Relaxed structures from a DFT study of the coincidence interface of Al3Sc(111) with N-terminated TiN(111)

They can include metastable forms and reference structures, such as a clean host or a free molecule. Learned potentials proposed many of the starting structures, and made any amorphous part.

A slab (Al45N48Sc15Ti36), relaxed in r2SCAN with the first 24 atoms held:
144
Lattice="8.6688 5.0049 0 -8.6688 5.0049 0 0 0 29.078" pbc="T T F"
Ti -2.889 1.67 21.856
Ti 0.001 1.67 21.856
Ti 2.89 1.67 21.856
Ti -7.223 4.172 21.856
Ti -4.334 4.172 21.856
Ti -1.444 4.172 21.856
Ti 1.446 4.172 21.856
Ti 4.335 4.172 21.856
Ti 7.225 4.172 21.856
Ti -2.889 6.675 21.856
Ti 0.001 6.675 21.856
Ti 2.89 6.675 21.856
N 0.001 0.001 23.078
N -4.334 2.504 23.078
N -1.444 2.504 23.078
N 1.446 2.504 23.078
N 4.335 2.504 23.078
N -5.778 5.006 23.078
N -2.889 5.006 23.078
N 0.001 5.006 23.078
N 2.89 5.006 23.078
N 5.78 5.006 23.078
N -1.444 7.509 23.078
N 1.446 7.509 23.078
Al 4.362 5.795 4.635
Al 0.053 8.342 4.635
Al -2.845 3.342 4.659
Al 2.945 3.325 4.651
Al -7.185 5.8 4.651
Al -4.261 5.798 4.651
Al -1.426 5.801 4.659
Al 1.528 5.8 4.654
Al 7.301 5.79 4.654
Sc -5.727 3.309 4.815
Sc 0.052 3.308 4.84
Sc -2.838 8.313 4.815
Al 0.059 1.614 7.125
Al -7.191 4.16 7.099
Al -4.26 4.154 7.116
Al -1.419 4.158 7.128
Al 1.523 4.15 7.125
Al 4.361 4.15 7.099
Al -2.836 6.62 7.116
Al 2.941 6.624 7.1
Al -1.375 9.159 7.1
Sc -2.835 1.64 7.162
Sc -5.728 6.645 7.205
Sc 0.053 6.643 7.162
Al -4.271 2.483 9.502
Al -1.368 2.483 9.52
Al 1.487 2.48 9.547
Al -5.739 4.978 9.532
Sc -2.869 4.995 9.54
Al 0.057 4.951 9.52
Sc 2.973 4.994 9.49
Al 5.843 4.975 9.491
Al -4.29 7.489 9.532
Al -1.395 7.465 9.502
Al 1.504 7.47 9.491
Sc 0.053 9.945 9.49
Al -1.398 0.858 11.829
Al 0.019 3.328 11.826
Al 1.449 5.79 11.829
Al -2.819 3.343 11.899
Al 2.926 3.271 11.907
Al -7.148 5.843 11.907
Al -1.413 5.778 11.899
Al 4.349 5.778 11.867
Sc -2.798 8.331 11.863
Sc 2.946 8.27 11.863
Al 0.062 8.362 11.867
Al -4.326 5.836 11.96
Sc 0.012 1.646 14.23
Sc 1.472 4.174 14.23
Sc -0.01 6.738 14.167
Sc 5.72 6.653 14.167
Al 4.394 4.111 14.322
Al -7.141 4.151 14.322
Al -4.382 4.168 14.329
Al -1.476 4.191 14.31
Al -5.744 6.655 14.326
Al -2.909 6.719 14.329
Al 2.897 6.742 14.341
Al -1.499 9.137 14.341
N -2.919 5.024 15.344
N -1.464 2.553 15.447
N -5.768 5.027 15.415
N -0.052 4.999 15.447
N 2.971 5.043 15.402
N -4.346 7.489 15.415
N 0.009 9.923 15.402
N -4.373 2.545 15.486
N 1.508 2.468 15.471
N 5.776 4.952 15.478
N -1.499 7.522 15.486
N 1.491 7.54 15.478
Ti -1.447 0.846 16.754
Ti 1.44 0.85 16.784
Ti -2.871 3.316 16.768
Ti -0.007 3.342 16.754
Ti 2.875 3.336 16.784
Ti -4.333 5.84 16.81
Ti -1.416 5.836 16.768
Ti 1.435 5.838 16.754
Ti 4.325 5.836 16.784
Ti -2.878 8.345 16.818
Ti 2.894 8.332 16.818
Ti 0 8.355 16.784
N -2.887 1.672 17.991
N -0.002 1.668 17.995
N -7.227 4.172 18.007
N -4.33 4.174 18.002
N -1.445 4.173 18.001
N 1.445 4.176 17.995
N 4.333 4.175 18.007
N 7.225 4.173 18.004
N -5.776 6.673 18
N -2.889 6.671 18.002
N -0.001 6.672 17.991
N 2.89 6.674 18.004
Ti -4.33 2.517 19.248
Ti -1.434 2.507 19.24
Ti 1.453 2.499 19.241
Ti -2.896 5.011 19.238
Ti 0.002 4.996 19.24
Ti 2.899 5.018 19.241
Ti 5.789 5.016 19.242
Ti -1.454 7.499 19.248
Ti 1.441 7.496 19.242
Ti -0.005 9.998 19.241
Ti 4.326 2.509 19.25
Ti -5.787 5.011 19.25
N -5.78 3.337 20.45
N -2.885 3.335 20.449
N 5.78 3.34 20.45
N -4.333 5.84 20.447
N -1.44 5.838 20.449
N -1.443 0.839 20.451
N 1.442 0.837 20.451
N 0.002 3.337 20.453
N 2.887 3.34 20.451
N 1.443 5.838 20.451
N 4.335 5.842 20.451
N 0 8.343 20.451

A slab (Al33N48Sc11Ti36), relaxed in r2SCAN with the first 24 atoms held:
128
Lattice="8.6688 5.0049 0 -8.6688 5.0049 0 0 0 29.078" pbc="T T F"
Ti -2.894 1.673 21.856
Ti -0.004 1.673 21.856
Ti 2.885 1.673 21.856
Ti -7.229 4.175 21.856
Ti -4.339 4.175 21.856
Ti -1.449 4.175 21.856
Ti 1.44 4.175 21.856
Ti 4.33 4.175 21.856
Ti 7.22 4.175 21.856
Ti -2.894 6.678 21.856
Ti -0.004 6.678 21.856
Ti 2.885 6.678 21.856
N -0.004 0.005 23.078
N -4.339 2.507 23.078
N -1.449 2.507 23.078
N 1.44 2.507 23.078
N 4.33 2.507 23.078
N -5.784 5.009 23.078
N -2.894 5.009 23.078
N -0.004 5.009 23.078
N 2.885 5.009 23.078
N 5.775 5.009 23.078
N -1.449 7.512 23.078
N 1.44 7.512 23.078
Al 5.755 6.62 7.045
Al -0.078 1.629 7.059
Al -4.384 4.185 7.08
Al 1.39 4.173 7.051
Al 7.174 4.177 7.057
Al -5.801 6.62 7.081
Al -2.979 6.628 7.075
Al -0.02 6.631 7.064
Al 2.815 6.619 7.057
Sc -1.497 4.143 7.196
Sc 4.283 4.139 7.214
Sc 1.393 9.146 7.226
Al -1.494 2.455 9.504
Al -5.81 4.986 9.541
Al -2.959 4.981 9.522
Al -0.014 4.983 9.496
Al 2.816 4.991 9.516
Al 5.76 4.997 9.499
Al 8.589 4.982 9.525
Al -4.387 7.46 9.54
Al 1.386 7.462 9.534
Sc 4.273 7.48 9.539
Sc 1.394 2.453 9.558
Sc -1.494 7.468 9.552
Al -0.036 3.297 11.836
Al -2.958 3.306 11.872
Al 2.821 3.298 11.909
Al -1.47 5.839 11.922
Sc 1.397 5.815 11.917
Al 4.277 5.844 11.858
Sc 7.163 5.838 11.906
Al -2.893 8.325 11.898
Al -0.017 8.337 11.93
Al -7.292 5.771 12.019
Sc -4.363 5.827 11.953
Al 2.816 8.333 11.983
Sc -1.372 4.104 14.249
Sc 4.403 4.294 14.277
Al -4.426 4.204 14.427
Al -5.791 6.617 14.429
Al -2.89 6.679 14.403
Al 0.031 1.527 14.486
Al 0.005 6.734 14.456
Al 2.831 6.728 14.457
N 1.467 2.405 15.461
N -1.359 2.474 15.508
N -4.434 2.581 15.46
N -2.924 5.006 15.461
N -0.026 5.059 15.54
N 2.92 5.09 15.527
N -1.465 7.434 15.472
N -4.33 7.495 15.46
N 1.414 7.455 15.521
N -0.006 0.044 15.631
N -5.725 5.051 15.57
N 5.735 5.002 15.655
Ti -2.891 3.301 16.723
Ti 0.058 3.349 16.736
Ti 2.868 3.377 16.723
Ti 7.175 5.846 16.711
Ti -0.023 8.41 16.656
Ti 5.806 3.36 16.751
Ti -7.209 5.81 16.783
Ti -4.315 5.849 16.842
Ti -1.451 5.814 16.813
Ti 1.435 5.794 16.78
Ti 4.343 5.896 16.755
Ti 2.822 8.377 16.765
N -2.889 1.681 18
N -0.001 1.675 17.999
N 2.894 1.684 18.007
N -4.34 4.169 17.999
N -1.444 4.151 17.988
N 1.452 4.167 18.004
N 4.328 4.181 17.988
N 7.221 4.176 17.986
N -2.887 6.688 18.019
N -0.011 6.682 17.994
N 2.876 6.689 18.002
N 1.415 9.173 18.001
Ti -4.337 2.516 19.241
Ti -1.452 2.514 19.24
Ti 1.455 2.521 19.239
Ti 0.002 4.989 19.242
Ti 2.877 5.01 19.241
Ti 5.769 5.024 19.241
Ti -1.461 7.496 19.245
Ti 1.429 7.512 19.245
Ti -0.003 10.007 19.239
Ti 4.337 2.504 19.255
Ti -5.789 5.006 19.256
Ti -2.889 5.009 19.251
N -1.452 0.839 20.45
N 1.44 0.837 20.451
N -2.894 3.337 20.451
N -0.002 3.335 20.454
N 2.89 3.345 20.454
N 5.778 3.349 20.451
N -4.337 5.844 20.454
N -1.446 5.84 20.454
N 1.438 5.842 20.452
N 4.329 5.848 20.45
N -0.009 8.348 20.451
N 2.878 8.347 20.451

A slab (Al39N48Sc13Ti36), relaxed in r2SCAN with the first 24 atoms held:
136
Lattice="8.6688 5.0049 0 -8.6688 5.0049 0 0 0 29.078" pbc="T T F"
Ti -2.89 1.668 21.856
Ti 0 1.668 21.856
Ti 2.89 1.668 21.856
Ti -7.224 4.171 21.856
Ti -4.334 4.171 21.856
Ti -1.445 4.171 21.856
Ti 1.445 4.171 21.856
Ti 4.334 4.171 21.856
Ti 7.224 4.171 21.856
Ti -2.89 6.673 21.856
Ti 0 6.673 21.856
Ti 2.89 6.673 21.856
N 0 0 23.078
N -4.334 2.502 23.078
N -1.445 2.502 23.078
N 1.445 2.502 23.078
N 4.334 2.502 23.078
N -5.779 5.005 23.078
N -2.89 5.005 23.078
N 0 5.005 23.078
N 2.89 5.005 23.078
N 5.779 5.005 23.078
N -1.445 7.507 23.078
N 1.445 7.507 23.078
Al -3.289 3.256 4.9
Al -0.456 3.252 4.87
Al 2.513 3.251 4.872
Al 5.345 3.254 4.871
Al -4.748 5.794 4.894
Al 1.031 5.817 4.874
Al 6.805 5.796 4.879
Al -0.391 8.271 4.882
Al 2.451 8.267 4.887
Sc 1.026 0.773 5.067
Sc -1.861 5.771 5.079
Sc 3.918 5.77 5.064
Al -0.451 1.624 7.332
Al -1.859 4.073 7.341
Al 3.925 4.069 7.33
Al -3.321 6.624 7.343
Al -0.394 6.624 7.335
Al 2.453 6.624 7.342
Al 1.03 9.087 7.34
Al 2.484 1.605 7.354
Sc 1.04 4.109 7.353
Sc 6.816 4.112 7.42
Al 5.363 6.611 7.367
Sc -4.754 4.11 7.453
Sc -1.881 2.421 9.683
Sc 3.926 2.41 9.664
Al -0.416 4.948 9.737
Sc 1.028 7.469 9.67
Al 1.007 2.425 9.754
Al -3.274 4.934 9.824
Al 5.325 4.92 9.826
Al 2.493 4.957 9.806
Al -1.862 7.437 9.812
Al -6.199 4.942 9.926
Al 8.295 4.953 9.858
Al 3.901 7.427 9.892
Al 2.474 3.022 12
Al -0.48 3.453 12.01
Al 0.954 5.816 11.977
Al -3.265 3.24 12.117
Al 5.42 3.236 12.08
Al 6.714 5.716 12.094
Al -4.477 5.83 12.139
Al -0.393 8.283 12.084
Sc -1.495 5.912 14.111
Sc 0.018 1.498 14.226
Sc 2.73 6.836 14.227
Sc 1.337 4.216 14.295
Al -1.507 9.055 14.439
Al -2.843 1.641 14.467
Al -4.194 4.307 14.454
Al -5.572 6.726 14.455
N 1.479 2.443 15.449
N -4.292 2.547 15.403
N -1.44 2.41 15.519
N -2.857 5.018 15.548
N 5.819 5.012 15.501
N -5.664 5.051 15.467
N 2.821 5.094 15.486
N -1.468 7.508 15.53
N -0.066 9.947 15.528
N 4.291 2.5 15.646
N -0.072 5.032 15.553
N 1.487 7.523 15.63
Ti -0.041 3.323 16.73
Ti 5.705 3.322 16.686
Ti 2.865 3.379 16.743
Ti -7.201 5.806 16.725
Ti 4.291 5.803 16.708
Ti 1.399 5.871 16.748
Ti 0.039 8.329 16.712
Ti -2.84 3.324 16.772
Ti -5.773 3.372 16.757
Ti -1.444 5.836 16.814
Ti 7.232 5.813 16.825
Ti -4.297 5.859 16.806
N 0.017 1.654 17.988
N 2.881 1.673 18.002
N -7.215 4.167 17.991
N -4.314 4.168 18.006
N -1.441 4.163 18.017
N 1.427 4.172 17.993
N 4.325 4.18 17.984
N -2.89 6.694 18.017
N -0.005 6.682 18.015
N 2.899 6.68 17.983
N 5.772 6.661 17.995
N -1.449 9.153 17.998
Ti -4.321 2.504 19.245
Ti -1.433 2.5 19.24
Ti 1.438 2.493 19.243
Ti 4.325 2.514 19.239
Ti -8.655 4.998 19.247
Ti -5.776 4.993 19.245
Ti 0.004 4.996 19.25
Ti 2.886 5.01 19.24
Ti 5.777 5.016 19.243
Ti 1.452 7.502 19.232
Ti -2.889 5.001 19.262
Ti -1.446 7.515 19.254
N -5.774 3.338 20.448
N 2.883 3.342 20.447
N 5.774 3.34 20.449
N -7.219 5.839 20.449
N 4.329 5.836 20.445
N 7.225 5.831 20.445
N -2.886 3.331 20.454
N 0.003 3.332 20.455
N -4.333 5.843 20.451
N -1.443 5.84 20.455
N 1.444 5.84 20.454
N 0.004 8.343 20.453

A slab (Al36N48Sc12Ti36), relaxed in r2SCAN with the first 24 atoms held:
132
Lattice="8.6688 5.0049 0 -8.6688 5.0049 0 0 0 29.078" pbc="T T F"
Ti -2.894 1.673 21.856
Ti -0.004 1.673 21.856
Ti 2.885 1.673 21.856
Ti -7.228 4.175 21.856
Ti -4.339 4.175 21.856
Ti -1.449 4.175 21.856
Ti 1.44 4.175 21.856
Ti 4.33 4.175 21.856
Ti 7.22 4.175 21.856
Ti -2.894 6.678 21.856
Ti -0.004 6.678 21.856
Ti 2.885 6.678 21.856
N -0.004 0.004 23.078
N -4.339 2.507 23.078
N -1.449 2.507 23.078
N 1.44 2.507 23.078
N 4.33 2.507 23.078
N -5.784 5.009 23.078
N -2.894 5.009 23.078
N -0.004 5.009 23.078
N 2.885 5.009 23.078
N 5.775 5.009 23.078
N -1.449 7.512 23.078
N 1.44 7.512 23.078
Al -2.874 1.661 7.01
Al -0.024 1.661 7.01
Al -4.339 4.198 7.01
Al 1.44 4.198 7.01
Al 7.22 4.198 7.01
Al -5.764 6.666 7.01
Al -2.914 6.666 7.01
Al 0.015 6.666 7.01
Al 2.865 6.666 7.01
Sc -7.228 4.175 7.158
Sc -1.449 4.175 7.158
Sc 4.33 4.175 7.158
Al -0.027 0.017 9.455
Sc -4.339 2.507 9.547
Al -1.449 2.481 9.455
Sc 1.44 2.507 9.547
Al -5.761 5.022 9.455
Al -2.916 5.022 9.455
Al 0.018 5.022 9.455
Al 2.863 5.022 9.455
Al 5.797 5.022 9.455
Al -4.339 7.486 9.455
Sc -1.449 7.512 9.547
Al 1.44 7.486 9.455
Sc -1.449 0.839 11.879
Al 1.44 0.856 11.865
Al -5.768 3.332 11.865
Al -2.909 3.332 11.865
Al 0.011 3.332 11.865
Al 2.87 3.332 11.865
Sc -4.339 5.844 11.879
Sc 1.44 5.844 11.879
Al -1.449 5.861 11.865
Al 4.33 5.861 11.865
Al -2.879 8.337 11.865
Al -0.02 8.337 11.865
Sc -7.228 4.175 14.151
Sc -1.449 4.175 14.151
Sc 4.33 4.175 14.151
Al -2.854 1.65 14.331
Al -0.044 1.65 14.331
Al -4.339 4.221 14.331
Al 1.44 4.221 14.331
Al 7.22 4.221 14.331
Al -5.744 6.655 14.331
Al -2.934 6.655 14.331
Al 0.035 6.655 14.331
Al 2.845 6.655 14.331
N -4.339 2.507 15.335
N 1.44 2.507 15.335
N -1.449 7.512 15.335
N -0.035 0.022 15.469
N -1.449 2.472 15.469
N -5.753 5.027 15.469
N -2.924 5.027 15.469
N 0.026 5.027 15.469
N 2.855 5.027 15.469
N 5.805 5.027 15.469
N -4.339 7.477 15.469
N 1.44 7.477 15.469
Ti -1.449 0.839 16.805
Ti 1.44 0.831 16.779
Ti -5.791 3.345 16.779
Ti -2.887 3.345 16.779
Ti -0.011 3.345 16.779
Ti 2.892 3.345 16.779
Ti 5.768 3.345 16.779
Ti -4.339 5.844 16.805
Ti -1.449 5.836 16.779
Ti 1.44 5.844 16.805
Ti 4.33 5.836 16.779
Ti 0.002 8.35 16.779
N -2.898 1.675 18
N 0 1.675 18
N 2.881 1.675 18
N -7.228 4.175 17.988
N -4.339 4.17 18
N -1.449 4.175 17.988
N 1.44 4.17 18
N 4.33 4.175 17.988
N 7.22 4.17 18
N -2.89 6.68 18
N -0.009 6.68 18
N 2.889 6.68 18
Ti -0.003 0.003 19.243
Ti -4.339 2.507 19.237
Ti -1.449 2.509 19.243
Ti 1.44 2.507 19.237
Ti 4.33 2.509 19.243
Ti -5.786 5.008 19.243
Ti -2.892 5.008 19.243
Ti -0.006 5.008 19.243
Ti 2.887 5.008 19.243
Ti 5.773 5.008 19.243
Ti -1.449 7.512 19.237
Ti 1.44 7.514 19.243
N 1.44 0.838 20.45
N -5.784 3.341 20.45
N -2.894 3.341 20.45
N -0.005 3.341 20.45
N 2.886 3.341 20.45
N 5.774 3.341 20.45
N -1.449 5.843 20.45
N 4.33 5.843 20.45
N -0.004 8.346 20.45
N -1.449 0.839 20.451
N -4.339 5.844 20.451
N 1.44 5.844 20.451

A periodic cell (Al54N48Sc18Ti36), relaxed in r2SCAN with the first 36 atoms held:
156
Lattice="8.6688 5.0049 0 -8.6688 5.0049 0 2.8896 -1.6683 21.8474" pbc="T T T"
Al -0.051 0.031 0.496
Al -1.451 2.457 0.496
Al 4.328 2.457 0.496
Al -5.741 5.036 0.496
Al -2.94 5.036 0.496
Al 0.038 5.036 0.496
Al 2.839 5.036 0.496
Al 5.817 5.036 0.496
Al 1.439 7.462 0.496
Sc -4.341 2.508 0.684
Sc 1.439 2.508 0.684
Sc -1.451 7.513 0.684
Ti 1.439 -0.828 19.876
Ti -2.889 1.67 19.909
Ti -0.014 1.67 19.909
Ti 2.891 1.67 19.909
Ti 5.766 1.67 19.909
Ti -4.341 4.185 19.909
Ti -1.451 4.176 19.876
Ti 1.439 4.185 19.909
Ti 4.328 4.176 19.876
Ti 7.218 4.185 19.909
Ti 0.001 6.675 19.909
Ti 2.876 6.675 19.909
N 0.024 -0.012 21.209
N 2.853 -0.012 21.209
N -1.451 2.543 21.209
N 4.328 2.543 21.209
N -2.866 4.993 21.209
N -0.037 4.993 21.209
N 2.914 4.993 21.209
N 5.743 4.993 21.209
N 1.439 7.548 21.209
N -4.341 2.508 21.35
N 1.439 2.508 21.35
N 7.218 2.508 21.35
Sc -1.451 0.84 2.942
Sc -4.341 5.845 2.942
Sc 1.439 5.845 2.942
Al 1.439 0.828 2.959
Al -5.796 3.348 2.959
Al -2.886 3.348 2.959
Al -0.017 3.348 2.959
Al 2.894 3.348 2.959
Al 5.763 3.348 2.959
Al -1.451 5.833 2.959
Al 4.328 5.833 2.959
Al 0.004 8.353 2.959
Al -2.891 1.671 5.33
Al -0.012 1.671 5.33
Al 2.889 1.671 5.33
Sc -7.23 4.176 5.311
Al -4.341 4.183 5.33
Sc -1.451 4.176 5.311
Al 1.439 4.183 5.33
Sc 4.328 4.176 5.311
Al 7.218 4.183 5.33
Al -2.901 6.676 5.33
Al -0.001 6.676 5.33
Al 2.878 6.676 5.33
Al -0.012 0.009 7.683
Sc -4.341 2.508 7.702
Al -1.451 2.502 7.683
Sc 1.439 2.508 7.702
Al 4.328 2.502 7.683
Al -5.78 5.014 7.683
Al -2.901 5.014 7.683
Al -0.001 5.014 7.683
Al 2.878 5.014 7.683
Al 5.778 5.014 7.683
Sc -1.451 7.513 7.702
Al 1.439 7.507 7.683
Sc -1.451 0.84 10.07
Al 1.439 0.852 10.054
Al -5.775 3.336 10.054
Al -2.906 3.336 10.054
Al 0.004 3.336 10.054
Al 2.873 3.336 10.054
Al 5.783 3.336 10.054
Sc -4.341 5.845 10.07
Sc 1.439 5.845 10.07
Al -1.451 5.857 10.054
Al 4.328 5.857 10.054
Al -0.016 8.341 10.054
Sc 1.439 -0.828 12.329
Sc -1.451 4.176 12.329
Sc 4.328 4.176 12.329
Al -2.851 1.648 12.517
Al -0.051 1.648 12.517
Al 2.928 1.648 12.517
Al 5.728 1.648 12.517
Al -4.341 4.228 12.517
Al 1.439 4.228 12.517
Al 7.218 4.228 12.517
Al 0.038 6.653 12.517
Al 2.839 6.653 12.517
N -4.341 2.508 13.51
N 1.439 2.508 13.51
N 7.218 2.508 13.51
N -0.037 0.023 13.652
N 2.914 0.023 13.652
N -1.451 2.473 13.652
N 4.328 2.473 13.652
N -2.926 5.028 13.652
N 0.024 5.028 13.652
N 2.853 5.028 13.652
N 5.803 5.028 13.652
N 1.439 7.478 13.652
Ti -1.451 0.84 14.984
Ti 1.439 0.831 14.951
Ti 4.328 0.84 14.984
Ti -5.793 3.347 14.951
Ti -2.889 3.347 14.951
Ti -0.014 3.347 14.951
Ti 2.891 3.347 14.951
Ti 5.766 3.347 14.951
Ti 8.67 3.347 14.951
Ti -1.451 5.836 14.951
Ti 1.439 5.845 14.984
Ti 4.328 5.836 14.951
N 1.439 -0.828 16.172
N -2.902 1.678 16.185
N 0 1.678 16.185
N 2.877 1.678 16.185
N 5.779 1.678 16.185
N -4.341 4.169 16.185
N -1.451 4.176 16.172
N 1.439 4.169 16.185
N 4.328 4.176 16.172
N 7.218 4.169 16.185
N -0.013 6.683 16.185
N 2.89 6.683 16.185
Ti -0.006 0.006 17.43
Ti 2.883 0.006 17.43
Ti -4.341 2.508 17.43
Ti -1.451 2.508 17.43
Ti 1.439 2.508 17.43
Ti 4.328 2.508 17.43
Ti 7.218 2.508 17.43
Ti -2.896 5.011 17.43
Ti -0.006 5.011 17.43
Ti 2.883 5.011 17.43
Ti 5.773 5.011 17.43
Ti 1.439 7.513 17.43
N -1.451 0.84 18.688
N 1.439 0.847 18.675
N 4.328 0.84 18.688
N -5.779 3.339 18.675
N -2.902 3.339 18.675
N 0 3.339 18.675
N 2.877 3.339 18.675
N 5.779 3.339 18.675
N 8.656 3.339 18.675
N 1.439 5.845 18.688
N -1.451 5.852 18.675
N 4.328 5.852 18.675

A slab (Al54N48Sc18Ti36), relaxed in r2SCAN with the first 36 atoms held:
156
Lattice="8.6688 5.0049 0 -8.6688 5.0049 0 0 0 33.8543" pbc="T T F"
Ti -2.889 1.67 12.899
Ti -0.014 1.67 12.899
Ti 2.89 1.67 12.899
Ti -7.231 4.176 12.866
Ti -4.341 4.185 12.899
Ti -1.451 4.176 12.866
Ti 1.438 4.185 12.899
Ti 4.328 4.176 12.866
Ti 7.217 4.185 12.899
Ti -2.903 6.675 12.899
Ti 0.001 6.675 12.899
Ti 2.876 6.675 12.899
N -1.451 2.543 14.198
N 4.328 2.543 14.198
N -8.645 4.993 14.198
N -5.816 4.993 14.198
N -2.866 4.993 14.198
N -0.037 4.993 14.198
N 2.913 4.993 14.198
N 5.742 4.993 14.198
N 1.438 7.548 14.198
N -4.341 2.508 14.339
N 1.438 2.508 14.339
N -1.451 7.513 14.339
Al -5.83 3.368 15.333
Al -2.852 3.368 15.333
Al -0.051 3.368 15.333
Al 2.928 3.368 15.333
Al 5.728 3.368 15.333
Al -7.231 5.793 15.333
Al -1.451 5.793 15.333
Al 4.328 5.793 15.333
Al 0.038 8.373 15.333
Sc -1.451 0.84 15.521
Sc -4.341 5.845 15.521
Sc 1.438 5.845 15.521
N -0.006 0.005 6.894
N -4.341 2.508 6.896
N -1.451 2.509 6.894
N 1.438 2.508 6.896
N 4.328 2.509 6.894
N -5.786 5.01 6.894
N -2.896 5.01 6.894
N -0.007 5.01 6.894
N 2.883 5.01 6.894
N 5.772 5.01 6.894
N -1.451 7.513 6.896
N 1.438 7.513 6.894
Ti -1.451 0.84 7.721
Ti 1.438 0.84 7.723
Ti -5.786 3.342 7.723
Ti -2.896 3.342 7.723
Ti -0.007 3.342 7.723
Ti 2.883 3.342 7.723
Ti 5.772 3.342 7.723
Ti -4.341 5.845 7.721
Ti -1.451 5.845 7.723
Ti 1.438 5.845 7.721
Ti 4.328 5.845 7.723
Ti -0.006 8.347 7.723
N -2.896 1.674 9.26
N -0.007 1.674 9.26
N 2.883 1.674 9.26
N -7.231 4.176 9.258
N -4.341 4.177 9.26
N -1.451 4.176 9.258
N 1.438 4.177 9.26
N 4.328 4.176 9.258
N 7.217 4.177 9.26
N -2.896 6.679 9.26
N -0.006 6.679 9.26
N 2.883 6.679 9.26
Ti -0.009 0.007 10.417
Ti -4.341 2.508 10.425
Ti -1.451 2.506 10.417
Ti 1.438 2.508 10.425
Ti 4.328 2.506 10.417
Ti -5.784 5.012 10.417
Ti -2.898 5.012 10.417
Ti -0.004 5.012 10.417
Ti 2.881 5.012 10.417
Ti 5.775 5.012 10.417
Ti -1.451 7.513 10.425
Ti 1.438 7.511 10.417
N -1.451 0.84 11.684
N 1.438 0.844 11.67
N -5.782 3.34 11.67
N -2.9 3.34 11.67
N -0.003 3.34 11.67
N 2.879 3.34 11.67
N 5.776 3.34 11.67
N -4.341 5.845 11.684
N -1.451 5.849 11.67
N 1.438 5.845 11.684
N 4.328 5.849 11.67
N -0.01 8.345 11.67
Al -2.907 1.68 17.795
Al 0.004 1.68 17.795
Al 2.872 1.68 17.795
Sc -7.231 4.176 17.777
Al -4.341 4.164 17.795
Sc -1.451 4.176 17.777
Al 1.438 4.164 17.795
Sc 4.328 4.176 17.777
Al -2.885 6.685 17.795
Al -0.017 6.685 17.795
Al 2.894 6.685 17.795
Al -1.451 9.169 17.795
Sc -4.341 2.508 20.141
Sc 1.438 2.508 20.141
Sc -1.451 7.513 20.141
Al -0.004 0.004 20.166
Al -1.451 2.511 20.166
Al 4.328 2.511 20.166
Al -5.788 5.009 20.166
Al -2.894 5.009 20.166
Al -0.009 5.009 20.166
Al 2.885 5.009 20.166
Al 5.77 5.009 20.166
Al 1.438 7.516 20.166
Sc -1.451 0.84 22.529
Al 1.438 0.837 22.525
Al -5.788 3.343 22.525
Al -2.894 3.343 22.525
Al -0.009 3.343 22.525
Al 2.885 3.343 22.525
Al 5.771 3.343 22.525
Sc -4.341 5.845 22.529
Al -1.451 5.842 22.525
Sc 1.438 5.845 22.529
Al 4.328 5.842 22.525
Al -0.004 8.348 22.525
Al -2.869 1.659 24.929
Al -0.033 1.659 24.929
Sc -7.231 4.176 24.868
Al -4.341 4.207 24.929
Sc -1.451 4.176 24.868
Al 1.438 4.207 24.929
Sc 4.328 4.176 24.868
Al 7.217 4.207 24.929
Al -5.759 6.663 24.929
Al -2.923 6.663 24.929
Al 0.02 6.663 24.929
Al 2.856 6.663 24.929
Sc -4.341 2.508 27.212
Sc 1.438 2.508 27.212
Sc -1.451 7.513 27.212
Al -0.032 0.02 27.388
Al -1.451 2.479 27.388
Al -5.761 5.025 27.388
Al -2.921 5.025 27.388
Al 0.019 5.025 27.388
Al 2.858 5.025 27.388
Al 5.798 5.025 27.388
Al -4.341 7.484 27.388
Al 1.438 7.484 27.388
